Relaxed structures from a DFT study of these cases:
- a single Ru adatom on α-cristobalite SiO2(101) with 4.9 single silanols per nm²
- a 2-atom Ru cluster on α-cristobalite SiO2(101) with 4.9 single silanols per nm²
- a 3-atom Ru cluster on α-cristobalite SiO2(101) with 4.9 single silanols per nm²
- a 4-atom Ru cluster on α-cristobalite SiO2(101) with 4.9 single silanols per nm²
- a 5-atom Ru cluster on α-cristobalite SiO2(101) with 4.9 single silanols per nm²
- a 6-atom Ru cluster on α-cristobalite SiO2(101) with 4.9 single silanols per nm²

They can include metastable forms and reference structures, such as a clean host or a free molecule. Learned potentials proposed many of the starting structures, and made any amorphous part.

A slab (H16O64Ru3Si32, net moment 6 μB), relaxed in rev-vdW-DF2 with the first 40 atoms held:
115
Lattice="12.8567 0 0 -2.0524 12.6918 0 0 0 26.8" pbc="T T F"
H 7.08 2.814 2
H 3.353 5.987 2
H -0.375 9.16 2
H 8.755 12.333 2
H 1.73 0.184 2.474
H 10.859 3.357 2.474
H 7.132 6.53 2.474
H 3.405 9.703 2.474
O 5.86 1.102 3.332
O 2.133 4.275 3.332
O 11.262 7.448 3.332
O 7.535 10.621 3.332
Si 6.589 2.542 3.355
Si 2.862 5.715 3.355
Si -0.866 8.888 3.355
Si 8.264 12.061 3.355
Si 2.254 0.294 3.843
O 9.267 0.518 3.774
Si 11.383 3.467 3.843
O 5.539 3.691 3.774
Si 7.656 6.64 3.843
O 1.812 6.864 3.774
Si 3.929 9.813 3.843
O 10.941 10.037 3.774
O 0 2.816 3.898
O 9.129 5.989 3.898
O 5.402 9.162 3.898
O 1.675 12.335 3.898
Si 5.232 0.017 4.345
O 2.383 1.84 4.29
Si 1.505 3.19 4.345
O 11.512 5.013 4.29
Si 10.634 6.363 4.345
O 7.785 8.186 4.29
Si 6.907 9.536 4.345
O 4.058 11.359 4.29
O 7.806 2.578 4.414
O 4.078 5.75 4.414
O 0.351 8.923 4.414
O 9.48 12.096 4.414
Si 9.105 1.713 4.874
O 10.415 2.674 4.89
Si 5.378 4.888 4.877
O 6.688 5.849 4.891
Si 1.648 8.063 4.866
O 2.962 9.017 4.894
Si 10.78 11.236 4.86
O -0.765 12.193 4.891
O 5.283 0.655 5.837
O 1.509 3.839 5.841
O 10.647 7.024 5.827
O 6.965 10.151 5.852
O 10.565 10.632 6.349
O 8.901 1.118 6.374
O 5.178 4.322 6.39
O 1.415 7.49 6.375
Si 4.657 0.403 7.307
O 0.147 2.157 7.338
Si 0.913 3.589 7.332
O 9.296 5.286 7.287
Si 10.03 6.736 7.294
O 5.513 8.482 7.3
Si 6.314 9.9 7.313
O 1.851 11.653 7.315
O 3.607 1.591 7.644
O 5.296 11.116 7.649
O -0.113 4.788 7.732
O 8.964 7.91 7.677
Si 9.465 1.284 7.899
Si 5.717 4.487 7.925
Si 2 7.673 7.879
Si -1.704 10.841 7.852
O 10.94 0.625 8.044
O 3.452 6.979 8.023
O -0.241 10.149 7.986
O 7.201 3.851 8.078
O -1.531 12.402 8.242
O 9.608 2.853 8.298
O 2.165 9.228 8.333
O 5.832 0.446 8.434
Si 12.465 1.051 8.415
O 2.119 3.636 8.421
Si 8.744 4.224 8.405
O 5.848 6.05 8.363
O 11.231 6.832 8.38
Si 4.974 7.415 8.414
Si 1.267 10.597 8.406
O 7.463 9.889 8.478
Si 3.399 2.713 8.813
Si 8.837 9.088 8.789
O 10.103 10.093 8.85
Si 5.085 12.24 8.816
O 8.447 0.504 8.904
O 4.705 3.681 8.912
Si -0.351 5.94 8.852
O 0.97 6.937 8.934
O 12.518 1.615 9.938
O 8.882 4.886 9.896
O 5.134 8.02 9.921
O 1.411 11.316 9.875
H 4.962 8.964 10.086
O 3.037 1.984 10.231
O 4.827 11.463 10.236
H 3.289 1.047 10.323
H 0.526 1.853 10.316
H 9.755 4.79 10.322
O -0.651 5.247 10.3
O 8.855 8.44 10.323
H 8.246 7.702 10.51
H 1.029 10.76 10.622
H 3.925 11.547 10.592
Ru 0.526 8.232 10.941
H -0.721 5.933 11.011
Ru 10.977 8.566 11.34
Ru -0.296 9.594 12.582

A slab (H16O64Ru4Si32, net moment 2 μB), relaxed in r2SCAN+rVV10 with the first 40 atoms held:
116
Lattice="12.8567 0 0 -2.0524 12.6918 0 0 0 26.8" pbc="T T F"
H 7.08 2.814 2
H 3.353 5.987 2
H -0.375 9.16 2
H 8.755 12.333 2
H 1.73 0.184 2.474
H 10.859 3.357 2.474
H 7.132 6.53 2.474
H 3.405 9.703 2.474
O 5.86 1.102 3.332
O 2.133 4.275 3.332
O 11.262 7.448 3.332
O 7.535 10.621 3.332
Si 6.589 2.542 3.355
Si 2.862 5.715 3.355
Si -0.866 8.888 3.355
Si 8.264 12.061 3.355
Si 2.254 0.294 3.843
O 9.267 0.518 3.774
Si 11.383 3.467 3.843
O 5.539 3.691 3.774
Si 7.656 6.64 3.843
O 1.812 6.864 3.774
Si 3.929 9.813 3.843
O 10.941 10.037 3.774
O 0 2.816 3.898
O 9.129 5.989 3.898
O 5.402 9.162 3.898
O 1.675 12.335 3.898
Si 5.232 0.017 4.345
O 2.383 1.84 4.29
Si 1.505 3.19 4.345
O 11.512 5.013 4.29
Si 10.634 6.363 4.345
O 7.785 8.186 4.29
Si 6.907 9.536 4.345
O 4.058 11.359 4.29
O 7.806 2.578 4.414
O 4.078 5.75 4.414
O 0.351 8.923 4.414
O 9.48 12.096 4.414
Si 1.646 8.064 4.839
Si 10.783 11.243 4.845
Si 9.104 1.719 4.858
O 10.408 2.673 4.866
Si 5.373 4.893 4.854
O 6.681 5.842 4.866
O 2.953 9.017 4.866
O -0.77 12.193 4.864
O 5.253 0.652 5.829
O 1.537 3.851 5.814
O 10.66 6.972 5.838
O 6.961 10.109 5.863
O 1.391 7.453 6.302
O 10.599 10.691 6.349
O 8.918 1.157 6.366
O 5.149 4.331 6.352
O 0.167 2.074 7.15
Si 4.679 0.353 7.303
Si 0.896 3.516 7.25
O 9.214 5.289 7.261
Si 10.05 6.676 7.299
O 5.614 8.404 7.345
Si 6.376 9.825 7.344
O 1.951 11.575 7.306
O 3.606 1.486 7.711
O -0.19 4.624 7.67
O 9.067 7.899 7.689
O 5.356 11.026 7.705
O 3.461 6.918 7.845
Si 1.982 7.557 7.799
Si -1.687 10.886 7.85
Si 9.443 1.316 7.893
Si 5.676 4.464 7.877
O 7.144 3.802 7.991
O -0.214 10.254 7.981
O 10.934 0.724 8.056
O 2.133 9.113 8.217
Si 12.475 1.101 8.326
O 9.518 2.869 8.345
Si 1.329 10.495 8.342
O -1.57 12.433 8.292
O 5.889 0.413 8.372
O 2.07 3.522 8.358
Si 8.655 4.236 8.353
O 5.807 5.999 8.366
O 11.223 6.624 8.397
Si 4.921 7.359 8.373
O 7.542 9.825 8.479
O 1.015 6.701 8.745
Si 3.373 2.679 8.786
O 4.67 3.639 8.838
Si -0.31 5.799 8.792
Si 8.931 9.057 8.805
O 10.138 10.123 8.822
Si 5.111 12.202 8.788
O 8.458 0.476 8.865
O -0.209 1.864 9.763
O 8.779 5.002 9.787
O 4.868 8.075 9.829
O 1.515 11.134 9.866
H 2.442 11.243 10.144
H 0.649 1.754 10.194
O 2.979 2.085 10.247
H -0.464 4.048 10.25
O -0.484 5.02 10.237
O 4.677 11.561 10.222
O 9.038 8.432 10.315
H 4.091 7.899 10.392
H 8.679 7.552 10.474
H 5.099 10.741 10.497
H 8.774 4.483 10.594
H 3.6 1.528 10.72
Ru -1.362 8.529 10.995
Ru 0.51 9.715 11.363
Ru -0.307 6.683 11.712
Ru 1.518 7.894 12.184

A slab (H16O64Ru4Si32), relaxed in r2SCAN+rVV10 with the first 40 atoms held:
116
Lattice="12.8567 0 0 -2.0524 12.6918 0 0 0 26.8" pbc="T T F"
H 7.08 2.814 2
H 3.353 5.987 2
H -0.375 9.16 2
H 8.755 12.333 2
H 1.73 0.184 2.474
H 10.859 3.357 2.474
H 7.132 6.53 2.474
H 3.405 9.703 2.474
O 5.86 1.102 3.332
O 2.133 4.275 3.332
O 11.262 7.448 3.332
O 7.535 10.621 3.332
Si 6.589 2.542 3.355
Si 2.862 5.715 3.355
Si -0.866 8.888 3.355
Si 8.264 12.061 3.355
Si 2.254 0.294 3.843
O 9.267 0.518 3.774
Si 11.383 3.467 3.843
O 5.539 3.691 3.774
Si 7.656 6.64 3.843
O 1.812 6.864 3.774
Si 3.929 9.813 3.843
O 10.941 10.037 3.774
O 0 2.816 3.898
O 9.129 5.989 3.898
O 5.402 9.162 3.898
O 1.675 12.335 3.898
Si 5.232 0.017 4.345
O 2.383 1.84 4.29
Si 1.505 3.19 4.345
O 11.512 5.013 4.29
Si 10.634 6.363 4.345
O 7.785 8.186 4.29
Si 6.907 9.536 4.345
O 4.058 11.359 4.29
O 7.806 2.578 4.414
O 4.078 5.75 4.414
O 0.351 8.923 4.414
O 9.48 12.096 4.414
Si 9.101 1.717 4.846
Si 5.378 4.891 4.845
O 10.406 2.671 4.866
O 6.681 5.844 4.865
Si 1.647 8.064 4.853
O 2.951 9.017 4.862
Si 10.781 11.239 4.853
O -0.776 12.198 4.861
O 5.256 0.659 5.828
O 1.539 3.82 5.83
O 10.636 7.015 5.822
O 6.963 10.181 5.819
O 8.87 1.13 6.332
O 5.207 4.277 6.334
O 1.425 7.489 6.346
O 10.613 10.682 6.358
O 5.435 8.594 7.223
Si 4.636 0.427 7.295
O 0.093 2.207 7.306
Si 0.901 3.609 7.292
O 9.272 5.368 7.316
Si 10.017 6.812 7.293
Si 6.295 9.96 7.267
O 1.783 11.714 7.291
O -0.106 4.824 7.62
O 5.309 11.201 7.572
O 3.649 1.66 7.656
O 8.984 7.99 7.655
Si 9.413 1.315 7.842
Si 5.727 4.588 7.831
Si 1.959 7.688 7.864
Si -1.758 10.889 7.891
O 10.883 0.673 7.983
O 3.424 7.037 8.016
O 7.183 3.936 8.096
O 5.835 6.166 8.09
O -0.284 10.278 8.123
O 9.568 2.889 8.194
O 2.095 9.255 8.229
Si 8.739 4.254 8.347
Si 4.946 7.505 8.319
O -1.639 12.455 8.29
O 5.807 0.456 8.41
Si 12.393 1.113 8.356
O 2.083 3.634 8.399
O 11.213 6.839 8.376
O 7.44 9.944 8.404
Si 1.265 10.631 8.391
Si 3.406 2.793 8.779
Si -0.352 5.954 8.757
Si 8.778 9.121 8.816
O 10.042 10.133 8.839
Si 5.07 12.27 8.761
O 8.393 0.582 8.858
O 4.673 3.846 8.85
O 0.938 6.921 8.861
O 12.5 1.833 9.814
O 5.153 8.223 9.751
O 8.958 4.802 9.895
O 1.481 11.259 9.876
H 9.876 4.955 10.18
O -0.763 5.229 10.16
H 2.377 11.194 10.232
O 4.733 11.514 10.158
O 3.205 2.195 10.265
O 8.675 8.495 10.292
H 5.131 10.648 10.307
H -0.305 4.414 10.389
H 3.569 1.333 10.481
H 7.956 7.871 10.519
H 12.539 1.275 10.593
H 5.098 7.671 10.571
Ru 5.122 4.845 10.95
Ru 7.249 5.429 11.201
Ru 4.514 6.256 12.629
Ru 6.623 6.84 12.874

A slab (H16O64Ru4Si32), relaxed in r2SCAN+rVV10 with the first 40 atoms held:
116
Lattice="12.8567 0 0 -2.0524 12.6918 0 0 0 26.8" pbc="T T F"
H 7.08 2.814 2
H 3.353 5.987 2
H -0.375 9.16 2
H 8.755 12.333 2
H 1.73 0.184 2.474
H 10.859 3.357 2.474
H 7.132 6.53 2.474
H 3.405 9.703 2.474
O 5.86 1.102 3.332
O 2.133 4.275 3.332
O 11.262 7.448 3.332
O 7.535 10.621 3.332
Si 6.589 2.542 3.355
Si 2.862 5.715 3.355
Si -0.866 8.888 3.355
Si 8.264 12.061 3.355
Si 2.254 0.294 3.843
O 9.267 0.518 3.774
Si 11.383 3.467 3.843
O 5.539 3.691 3.774
Si 7.656 6.64 3.843
O 1.812 6.864 3.774
Si 3.929 9.813 3.843
O 10.941 10.037 3.774
O 0 2.816 3.898
O 9.129 5.989 3.898
O 5.402 9.162 3.898
O 1.675 12.335 3.898
Si 5.232 0.017 4.345
O 2.383 1.84 4.29
Si 1.505 3.19 4.345
O 11.512 5.013 4.29
Si 10.634 6.363 4.345
O 7.785 8.186 4.29
Si 6.907 9.536 4.345
O 4.058 11.359 4.29
O 7.806 2.578 4.414
O 4.078 5.75 4.414
O 0.351 8.923 4.414
O 9.48 12.096 4.414
Si 9.099 1.718 4.849
Si 5.383 4.897 4.837
Si 1.649 8.06 4.849
O 10.407 2.667 4.864
O 6.679 5.855 4.861
O 2.947 9.023 4.864
Si 10.78 11.238 4.86
O -0.771 12.19 4.861
O 5.195 0.641 5.842
O 1.568 3.816 5.833
O 10.664 7.012 5.821
O 6.937 10.188 5.819
O 8.833 1.146 6.333
O 5.231 4.3 6.326
O 1.468 7.428 6.325
O 10.608 10.68 6.366
O 0.122 2.127 7.201
O 9.265 5.324 7.245
O 5.423 8.575 7.217
Si 4.613 0.45 7.333
Si 0.882 3.546 7.266
Si 10.026 6.753 7.276
Si 6.261 9.957 7.258
O 1.772 11.729 7.41
O -0.141 4.755 7.582
O 8.995 7.943 7.631
O 5.271 11.183 7.602
O 3.621 1.661 7.742
Si 9.414 1.323 7.834
Si 5.758 4.591 7.826
O 10.876 0.666 7.901
Si 1.962 7.628 7.853
Si 11.064 10.887 7.913
O 7.195 3.931 8.118
O 5.896 6.165 8.131
O 3.444 7.039 8.096
O -0.319 10.251 8.145
O 9.564 2.883 8.221
O 2.069 9.21 8.163
Si 12.368 1.121 8.335
Si 4.979 7.48 8.33
O -1.675 12.444 8.307
O 5.822 0.498 8.399
O 2.021 3.581 8.431
Si 8.754 4.268 8.369
O 11.202 6.768 8.387
O 7.415 9.926 8.389
Si 1.233 10.562 8.387
Si -0.357 5.865 8.743
Si 3.425 2.882 8.781
O 4.666 3.904 8.797
O 0.928 6.853 8.825
Si 8.746 9.082 8.757
O 10.013 10.078 8.835
Si 5.064 12.294 8.761
O 8.414 0.557 8.855
O 12.363 1.922 9.733
O 8.975 4.913 9.845
O 5.19 8.095 9.819
O 1.471 11.002 9.959
O -0.698 5.117 10.145
H -0.445 4.185 10.217
H 9.878 4.868 10.19
H 6.097 8.078 10.154
O 8.379 8.39 10.185
O 4.661 11.587 10.171
H 2.388 11.12 10.255
O 3.377 2.395 10.362
H 8.847 7.586 10.43
H 0.134 1.604 10.468
H 5.193 10.85 10.485
H 4.21 2.523 10.828
Ru -0.119 11.76 11.343
Ru 1.949 1.29 11.664
Ru -1.812 11.514 12.74
Ru 0.266 1.067 13.116

A slab (H16O64Ru4Si32), relaxed in r2SCAN+rVV10 with the first 40 atoms held:
116
Lattice="12.8567 0 0 -2.0524 12.6918 0 0 0 26.8" pbc="T T F"
H 7.08 2.814 2
H 3.353 5.987 2
H -0.375 9.16 2
H 8.755 12.333 2
H 1.73 0.184 2.474
H 10.859 3.357 2.474
H 7.132 6.53 2.474
H 3.405 9.703 2.474
O 5.86 1.102 3.332
O 2.133 4.275 3.332
O 11.262 7.448 3.332
O 7.535 10.621 3.332
Si 6.589 2.542 3.355
Si 2.862 5.715 3.355
Si -0.866 8.888 3.355
Si 8.264 12.061 3.355
Si 2.254 0.294 3.843
O 9.267 0.518 3.774
Si 11.383 3.467 3.843
O 5.539 3.691 3.774
Si 7.656 6.64 3.843
O 1.812 6.864 3.774
Si 3.929 9.813 3.843
O 10.941 10.037 3.774
O 0 2.816 3.898
O 9.129 5.989 3.898
O 5.402 9.162 3.898
O 1.675 12.335 3.898
Si 5.232 0.017 4.345
O 2.383 1.84 4.29
Si 1.505 3.19 4.345
O 11.512 5.013 4.29
Si 10.634 6.363 4.345
O 7.785 8.186 4.29
Si 6.907 9.536 4.345
O 4.058 11.359 4.29
O 7.806 2.578 4.414
O 4.078 5.75 4.414
O 0.351 8.923 4.414
O 9.48 12.096 4.414
Si 1.646 8.063 4.843
Si 10.778 11.239 4.844
Si 9.104 1.718 4.854
O 10.408 2.671 4.863
Si 5.38 4.894 4.853
O 6.679 5.852 4.862
O 2.951 9.019 4.865
O -0.771 12.187 4.866
O 5.249 0.64 5.833
O 1.511 3.824 5.831
O 10.673 7.025 5.81
O 6.951 10.163 5.834
O 8.902 1.143 6.349
O 1.423 7.453 6.316
O 10.566 10.651 6.334
O 5.221 4.333 6.361
O 9.346 5.285 7.237
Si 4.681 0.427 7.323
O 0.207 2.119 7.323
Si 0.924 3.568 7.315
Si 10.085 6.722 7.274
O 5.556 8.508 7.299
Si 6.345 9.916 7.305
O 1.893 11.68 7.404
O 9.011 7.882 7.647
O 3.647 1.609 7.679
O -0.123 4.725 7.715
O 5.342 11.119 7.679
Si 1.994 7.612 7.817
Si -1.701 10.835 7.826
Si 9.48 1.313 7.856
Si 5.766 4.535 7.875
O 3.47 6.963 7.921
O -0.231 10.178 7.923
O 10.948 0.657 7.965
O 7.24 3.917 8.068
O 2.168 9.182 8.18
O -1.569 12.378 8.248
O 9.609 2.869 8.261
O 5.87 6.094 8.293
Si 4.958 7.426 8.334
Si 1.285 10.515 8.334
O 5.897 0.488 8.381
Si 12.462 1.043 8.375
O 2.141 3.616 8.38
Si 8.79 4.254 8.363
O 11.273 6.793 8.355
O 7.534 9.899 8.411
Si 8.866 9.054 8.742
Si 3.458 2.777 8.785
Si -0.304 5.901 8.827
O 1.013 6.844 8.825
O 10.154 10.032 8.825
Si 5.123 12.28 8.79
O 8.482 0.532 8.862
O 4.741 3.759 8.857
O 8.958 4.942 9.829
O 5.019 8.145 9.797
O 12.46 1.608 9.885
O 1.287 11.01 9.911
O 3.221 2.07 10.229
H 9.85 4.927 10.206
O -0.6 5.213 10.25
O 4.726 11.626 10.223
H 0.43 1.858 10.306
O 8.822 8.424 10.256
H 2.089 11.422 10.261
H 8.539 7.507 10.353
H 4.522 7.745 10.514
H 5.188 10.826 10.491
H 3.647 2.447 10.999
H -0.691 5.825 11.038
Ru 11.054 8.711 11.124
Ru 0.263 9.502 11.288
Ru 11.454 7.203 12.787
Ru 0.656 7.966 12.921

A slab (H16O64Ru4Si32), relaxed in r2SCAN+rVV10 with the first 40 atoms held:
116
Lattice="12.8567 0 0 -2.0524 12.6918 0 0 0 26.8" pbc="T T F"
H 7.08 2.814 2
H 3.353 5.987 2
H -0.375 9.16 2
H 8.755 12.333 2
H 1.73 0.184 2.474
H 10.859 3.357 2.474
H 7.132 6.53 2.474
H 3.405 9.703 2.474
O 5.86 1.102 3.332
O 2.133 4.275 3.332
O 11.262 7.448 3.332
O 7.535 10.621 3.332
Si 6.589 2.542 3.355
Si 2.862 5.715 3.355
Si -0.866 8.888 3.355
Si 8.264 12.061 3.355
Si 2.254 0.294 3.843
O 9.267 0.518 3.774
Si 11.383 3.467 3.843
O 5.539 3.691 3.774
Si 7.656 6.64 3.843
O 1.812 6.864 3.774
Si 3.929 9.813 3.843
O 10.941 10.037 3.774
O 0 2.816 3.898
O 9.129 5.989 3.898
O 5.402 9.162 3.898
O 1.675 12.335 3.898
Si 5.232 0.017 4.345
O 2.383 1.84 4.29
Si 1.505 3.19 4.345
O 11.512 5.013 4.29
Si 10.634 6.363 4.345
O 7.785 8.186 4.29
Si 6.907 9.536 4.345
O 4.058 11.359 4.29
O 7.806 2.578 4.414
O 4.078 5.75 4.414
O 0.351 8.923 4.414
O 9.48 12.096 4.414
Si 1.645 8.064 4.838
Si 10.783 11.243 4.845
Si 9.105 1.72 4.859
O 10.408 2.673 4.865
Si 5.373 4.893 4.855
O 6.681 5.843 4.865
O 2.953 9.016 4.866
O -0.769 12.193 4.864
O 5.253 0.651 5.829
O 1.538 3.854 5.811
O 10.666 6.968 5.84
O 6.959 10.107 5.863
O 1.378 7.453 6.298
O 8.923 1.163 6.371
O 5.148 4.334 6.354
O 10.6 10.693 6.35
O 0.159 2.08 7.145
Si 0.887 3.527 7.244
Si 4.675 0.347 7.299
O 9.211 5.29 7.261
Si 10.055 6.673 7.3
Si 6.377 9.824 7.345
O 1.955 11.566 7.3
O 5.619 8.4 7.352
O 3.596 1.474 7.706
O -0.198 4.636 7.657
O 9.074 7.901 7.681
O 5.354 11.023 7.705
O 3.455 6.918 7.823
Si 1.972 7.547 7.793
Si 9.438 1.323 7.902
Si 5.666 4.462 7.882
Si -1.69 10.893 7.852
O 7.138 3.812 8
O -0.217 10.263 7.989
O 10.93 0.737 8.078
O 2.12 9.102 8.219
Si 12.475 1.113 8.327
Si 1.33 10.493 8.342
O -1.576 12.439 8.293
O 5.883 0.41 8.37
O 9.507 2.873 8.363
O 2.063 3.526 8.35
Si 8.65 4.244 8.36
O 5.788 5.995 8.383
O 11.219 6.623 8.411
Si 4.909 7.357 8.369
O 7.544 9.826 8.479
O 1.021 6.676 8.741
Si 3.36 2.672 8.775
O 4.66 3.626 8.835
Si -0.316 5.787 8.813
Si 8.932 9.056 8.799
O 10.136 10.127 8.825
Si 5.106 12.2 8.786
O 8.451 0.475 8.867
O -0.187 1.881 9.761
O 8.771 5.018 9.79
O 4.829 8.076 9.824
O 1.518 11.136 9.864
H 2.446 11.228 10.145
H 0.69 1.791 10.162
O 2.95 2.071 10.232
H -0.454 3.957 10.188
O -0.512 4.929 10.213
O 4.667 11.55 10.216
O 9.032 8.416 10.304
H 8.706 7.518 10.436
H 4.044 7.889 10.37
H 5.08 10.72 10.476
H 8.888 4.504 10.591
H 3.518 1.424 10.655
Ru 11.473 8.492 10.99
Ru 0.495 9.656 11.332
Ru -0.31 6.604 11.665
Ru 1.505 7.812 12.122

A slab (H16O64Ru4Si32, net moment 6 μB), relaxed in r2SCAN+rVV10 with the first 40 atoms held:
116
Lattice="12.8567 0 0 -2.0524 12.6918 0 0 0 26.8" pbc="T T F"
H 7.08 2.814 2
H 3.353 5.987 2
H -0.375 9.16 2
H 8.755 12.333 2
H 1.73 0.184 2.474
H 10.859 3.357 2.474
H 7.132 6.53 2.474
H 3.405 9.703 2.474
O 5.86 1.102 3.332
O 2.133 4.275 3.332
O 11.262 7.448 3.332
O 7.535 10.621 3.332
Si 6.589 2.542 3.355
Si 2.862 5.715 3.355
Si -0.866 8.888 3.355
Si 8.264 12.061 3.355
Si 2.254 0.294 3.843
O 9.267 0.518 3.774
Si 11.383 3.467 3.843
O 5.539 3.691 3.774
Si 7.656 6.64 3.843
O 1.812 6.864 3.774
Si 3.929 9.813 3.843
O 10.941 10.037 3.774
O 0 2.816 3.898
O 9.129 5.989 3.898
O 5.402 9.162 3.898
O 1.675 12.335 3.898
Si 5.232 0.017 4.345
O 2.383 1.84 4.29
Si 1.505 3.19 4.345
O 11.512 5.013 4.29
Si 10.634 6.363 4.345
O 7.785 8.186 4.29
Si 6.907 9.536 4.345
O 4.058 11.359 4.29
O 7.806 2.578 4.414
O 4.078 5.75 4.414
O 0.351 8.923 4.414
O 9.48 12.096 4.414
Si 1.651 8.063 4.846
Si 10.774 11.238 4.848
Si 9.105 1.719 4.855
O 10.408 2.676 4.864
Si 5.374 4.889 4.852
O 6.681 5.841 4.866
O 2.951 9.021 4.865
O -0.775 12.189 4.863
O 5.307 0.673 5.819
O 1.53 3.829 5.828
O 10.647 6.982 5.84
O 6.936 10.201 5.811
O 5.141 4.301 6.337
O 1.478 7.459 6.341
O 10.537 10.665 6.337
O 8.933 1.147 6.359
O 1.691 11.766 7.143
Si 4.606 0.436 7.245
O 5.57 8.486 7.224
O 0.07 2.219 7.286
Si 0.897 3.609 7.291
Si 10.028 6.782 7.317
Si 6.304 9.925 7.265
O 9.265 5.357 7.372
O 3.632 1.671 7.58
O 5.245 11.099 7.614
O -0.06 4.864 7.652
O 9.026 7.995 7.663
Si 2.023 7.783 7.829
Si 11.07 10.875 7.85
Si 9.411 1.35 7.895
Si 5.676 4.5 7.854
O 7.143 3.848 7.995
O -0.321 10.211 7.984
O 10.887 0.745 8.143
O 3.467 7.136 8.108
O 2.114 9.371 8.059
O 5.816 6.06 8.213
Si 1.195 10.689 8.242
O -1.628 12.446 8.201
O 9.511 2.907 8.297
O 5.73 0.346 8.412
Si 12.436 1.121 8.384
O 2.066 3.613 8.408
Si 8.645 4.27 8.407
O 11.232 6.818 8.409
Si 5.038 7.463 8.37
O 7.478 9.995 8.368
Si 5.035 12.234 8.743
O 8.356 0.536 8.826
Si 3.386 2.749 8.763
Si -0.293 5.994 8.78
Si 8.786 9.138 8.799
O 4.653 3.747 8.859
O 0.967 7.056 8.868
O 10.063 10.127 8.862
O 1.404 11.426 9.683
O 5.406 8.137 9.789
O -0.19 1.748 9.869
O 8.624 4.855 9.914
H 0.717 1.711 10.202
O 3.038 1.988 10.157
O 4.779 11.515 10.212
H 3.432 1.119 10.298
O -0.436 5.372 10.268
H 9.365 5.361 10.255
O 8.55 8.491 10.26
H -0.301 4.427 10.393
H 7.647 8.184 10.42
H 4.732 8.184 10.541
H 1.053 10.907 10.498
H 5.56 11.15 10.645
Ru 1.749 7.779 10.964
Ru 3.032 10.086 11.095
Ru 1.153 9.557 12.342
Ru 3.481 8.274 12.47

A slab (H16O64Ru4Si32), relaxed in r2SCAN+rVV10 with the first 40 atoms held:
116
Lattice="12.8567 0 0 -2.0524 12.6918 0 0 0 26.8" pbc="T T F"
H 7.08 2.814 2
H 3.353 5.987 2
H -0.375 9.16 2
H 8.755 12.333 2
H 1.73 0.184 2.474
H 10.859 3.357 2.474
H 7.132 6.53 2.474
H 3.405 9.703 2.474
O 5.86 1.102 3.332
O 2.133 4.275 3.332
O 11.262 7.448 3.332
O 7.535 10.621 3.332
Si 6.589 2.542 3.355
Si 2.862 5.715 3.355
Si -0.866 8.888 3.355
Si 8.264 12.061 3.355
Si 2.254 0.294 3.843
O 9.267 0.518 3.774
Si 11.383 3.467 3.843
O 5.539 3.691 3.774
Si 7.656 6.64 3.843
O 1.812 6.864 3.774
Si 3.929 9.813 3.843
O 10.941 10.037 3.774
O 0 2.816 3.898
O 9.129 5.989 3.898
O 5.402 9.162 3.898
O 1.675 12.335 3.898
Si 5.232 0.017 4.345
O 2.383 1.84 4.29
Si 1.505 3.19 4.345
O 11.512 5.013 4.29
Si 10.634 6.363 4.345
O 7.785 8.186 4.29
Si 6.907 9.536 4.345
O 4.058 11.359 4.29
O 7.806 2.578 4.414
O 4.078 5.75 4.414
O 0.351 8.923 4.414
O 9.48 12.096 4.414
Si 1.65 8.065 4.847
Si 9.107 1.72 4.853
O 10.407 2.679 4.862
Si 5.377 4.889 4.85
O 6.678 5.849 4.865
O 2.955 9.017 4.866
Si 10.775 11.236 4.853
O -0.777 12.189 4.864
O 5.286 0.668 5.817
O 1.519 3.825 5.833
O 10.669 7.014 5.82
O 6.902 10.193 5.819
O 5.182 4.301 6.342
O 1.472 7.462 6.342
O 10.543 10.648 6.339
O 8.94 1.154 6.354
O 9.211 5.372 7.242
O 1.689 11.778 7.207
Si 4.605 0.453 7.26
O 0.089 2.208 7.32
Si 0.894 3.609 7.302
Si 9.998 6.784 7.263
O 5.508 8.573 7.319
Si 6.272 10.008 7.289
O 3.622 1.7 7.559
O -0.08 4.859 7.648
O 8.985 7.991 7.598
O 5.255 11.199 7.644
Si 1.98 7.78 7.842
Si 9.421 1.381 7.886
Si 5.688 4.514 7.865
Si 11.069 10.852 7.858
O -0.319 10.208 8.014
O 10.884 0.752 8.139
O 7.163 3.91 8.085
O 3.432 7.131 8.127
O 2.086 9.358 8.104
O 9.565 2.954 8.239
O 5.816 6.095 8.189
O -1.651 12.42 8.21
Si 1.195 10.701 8.313
O 5.74 0.437 8.406
Si 12.433 1.105 8.405
O 2.067 3.644 8.416
Si 8.7 4.307 8.359
O 11.168 6.805 8.387
Si 4.989 7.458 8.356
O 7.472 10.025 8.369
Si 8.751 9.119 8.741
O 8.344 0.655 8.835
Si 3.386 2.763 8.755
Si -0.352 5.99 8.764
Si 5.039 12.323 8.812
O 4.649 3.775 8.856
O 0.916 7.037 8.86
O 10.052 10.072 8.854
O 1.388 11.445 9.734
O 8.877 4.993 9.828
O -0.203 1.69 9.902
O 5.227 8.001 9.903
O 3.055 1.994 10.146
O 8.321 8.382 10.135
H 0.706 1.686 10.229
O -0.648 5.383 10.238
H 6.15 8.152 10.176
H 3.424 1.109 10.266
H 9.712 4.828 10.279
H 8.724 7.529 10.33
O 4.946 11.686 10.284
H 4.23 11.061 10.52
H 1.313 10.911 10.568
H 0.003 4.814 10.657
Ru 1.385 8.102 10.934
Ru 3.523 8.63 11.207
Ru 0.788 9.561 12.578
Ru 2.911 10.095 12.838
